Relaxed structures: Cmcm VB(010) on Fm-3m TiN(100)

1 cell of VB(010) on 1 of TiN(100), with [100] along [011]; the film is strained by +1.3% and −1.2% in the plane and +0.1% along its normal. The learned potential PET-MAD placed the film on the substrate, for up to three pairs of terminations. DFT then relaxed up to 6 Å on each side of the interface, with the rest of the substrate held and the rest of the film rigid, and the same atoms of each slab alone.

The interface (6 B, 6 N, 6 Ti and 6 V atoms), relaxed in r2SCAN+rVV10:
24
Lattice="2.9929 0 0 0 2.9929 0 0 0 35.84" pbc="T T F"
N 0.001 2.993 6.565
Ti 1.496 1.494 6.747
N 1.496 1.495 8.728
Ti 2.991 2.991 8.748
Ti 1.494 1.496 10.828
N 2.992 2.992 10.858
Ti 2.991 2.993 12.93
N 1.495 1.496 12.957
Ti 1.495 1.496 15.077
N 2.991 2.993 15.073
N 1.495 1.496 17.118
Ti 2.991 0 17.224
V 1.495 1.496 19.082
B 2.992 0 19.719
B 2.992 1.496 20.745
V 1.495 0 21.424
V 2.992 1.496 23.061
B 1.495 0 23.743
B 1.495 1.497 24.748
V 2.992 0.001 25.418
V 1.496 1.496 27.053
B 2.992 2.992 27.739
B 2.992 1.493 28.746
V 1.496 2.991 29.312

The strained slab of Cmcm VB(010) alone (6 B and 6 V atoms), relaxed in r2SCAN+rVV10:
12
Lattice="2.9929 0 0 0 2.9929 0 0 0 24" pbc="T T F"
V 1.497 1.498 6.871
B 0.001 0.002 7.492
B 0.001 1.498 8.483
V 1.497 0.002 9.169
V 0.001 1.499 10.826
B 1.497 0.002 11.499
B 1.497 1.499 12.504
V 0.001 0.003 13.174
V 1.498 1.498 14.809
B 0.001 0.001 15.495
B 0.001 1.496 16.503
V 1.497 0 17.068
